Relaxed surfaces of NaPd3O4 (Pm-3n)

Miller indices refer to the conventional cell with roughly a = 5.7 Å. A slab's termination, or an adsorbate's site, needn't be the most stable one. Unless it was free, the lattice is the bulk crystal's, which may come from another functional.

A (211) slab with OH added as an adsorbate (HNa8O33Pd24), relaxed in r2SCAN with the first 34 atoms held:
66
Lattice="8.0128 0 0 0 9.8136 0 0 0 24.0724" pbc="T T F"
O 1.953 4.165 6.267
O 6.06 9.072 6.267
Pd 7.037 0.771 6.867
Pd 0.976 5.677 6.867
Na 4.069 0.068 7.179
Na 3.944 4.974 7.179
O 3.992 2.537 7.319
O 8.008 2.467 7.275
O 0.005 7.373 7.275
O 4.021 7.444 7.319
Pd 2.005 2.559 7.372
Pd 6.008 7.466 7.372
Pd 6.996 4.039 7.904
Pd 1.017 8.946 7.904
O 2.091 0.766 8.367
O 5.922 5.673 8.367
O 5.997 0.85 8.549
O 2.016 5.757 8.549
Pd 4.95 2.486 9.033
Pd 3.063 7.393 9.033
Na 0.006 1.645 9.635
Na 8.007 6.551 9.635
Pd 1.992 4.095 9.663
O 3.983 4.096 9.661
O 8.001 4.109 9.674
O 0.012 9.016 9.674
O 4.03 9.003 9.661
Pd 6.02 9.002 9.663
Pd 2.993 0.818 10.164
Pd 5.02 5.724 10.164
O 1.967 2.43 10.77
O 5.974 2.477 10.803
O 6.045 7.337 10.77
O 2.039 7.384 10.803
Pd 6.997 4.087 11.406
Pd 1.001 8.993 11.413
O 3.99 0.787 11.896
Pd 5.994 0.806 11.911
O 7.983 0.813 11.897
Na 3.988 3.271 11.922
O 0.016 5.719 11.909
Pd 2.006 5.716 11.929
O 4.049 5.74 11.884
Na 4.002 8.167 11.923
Pd 0.929 2.426 12.546
Pd 7.045 7.314 12.558
O 6.013 8.96 13.037
O 1.889 4.078 13.125
O 6.073 4.108 13.18
O 1.879 9.079 13.215
Pd 2.963 0.897 13.647
Pd 4.954 5.715 13.68
Pd 6.005 2.324 14.18
O 4.01 2.473 14.216
Pd 1.972 7.28 14.196
O 3.972 7.374 14.185
O 7.983 2.353 14.257
O 8.009 7.301 14.268
Na 7.92 9.741 14.409
Na 8.009 4.849 14.518
Pd 3.133 4.224 14.682
Pd 4.944 9.042 14.708
O 5.914 0.737 15.303
O 2.087 5.701 15.312
O 4.935 4.959 15.639
H 4.62 5.673 16.211

A (211) slab with OH added as an adsorbate (HNa8O33Pd24), relaxed in r2SCAN with the first 34 atoms held:
66
Lattice="8.0128 0 0 0 9.8136 0 0 0 24.0724" pbc="T T F"
O 1.953 4.165 6.267
O 6.06 9.072 6.267
Pd 7.037 0.771 6.867
Pd 0.976 5.677 6.867
Na 4.069 0.068 7.179
Na 3.944 4.974 7.179
O 3.992 2.537 7.319
O 8.008 2.467 7.275
O 0.005 7.373 7.275
O 4.021 7.444 7.319
Pd 2.005 2.559 7.372
Pd 6.008 7.466 7.372
Pd 6.996 4.039 7.904
Pd 1.017 8.946 7.904
O 2.091 0.766 8.367
O 5.922 5.673 8.367
O 5.997 0.85 8.549
O 2.016 5.757 8.549
Pd 4.95 2.486 9.033
Pd 3.063 7.393 9.033
Na 0.006 1.645 9.635
Na 8.007 6.551 9.635
Pd 1.992 4.095 9.663
O 3.983 4.096 9.661
O 8.001 4.109 9.674
O 0.012 9.016 9.674
O 4.03 9.003 9.661
Pd 6.02 9.002 9.663
Pd 2.993 0.818 10.164
Pd 5.02 5.724 10.164
O 1.967 2.43 10.77
O 5.974 2.477 10.803
O 6.045 7.337 10.77
O 2.039 7.384 10.803
Pd 6.994 4.086 11.399
Pd 1.01 8.995 11.411
O 3.992 0.803 11.899
Pd 5.997 0.811 11.914
O 7.988 0.815 11.916
Na 4.006 3.268 11.927
O 0.022 5.709 11.933
Pd 2.015 5.721 11.913
O 4.035 5.739 11.9
Na 4.006 8.164 11.938
Pd 0.938 2.434 12.544
Pd 7.061 7.322 12.549
O 2.006 4.053 13.02
O 6.011 8.959 13.028
O 6.021 4.073 13.131
O 1.924 9.062 13.199
Pd 2.985 0.887 13.666
Pd 4.99 5.709 13.675
Pd 6.01 2.335 14.195
O 7.99 2.384 14.249
O 0.038 7.349 14.239
Pd 2.001 7.27 14.194
O 4.009 7.355 14.24
O 4.002 2.449 14.308
Na 7.947 9.762 14.384
Na 7.895 4.919 14.621
Pd 3.059 4.173 14.695
Pd 4.97 9.046 14.718
O 5.948 0.741 15.309
O 2.053 5.669 15.287
O 5.742 5.367 15.471
H 5.478 6.108 16.029
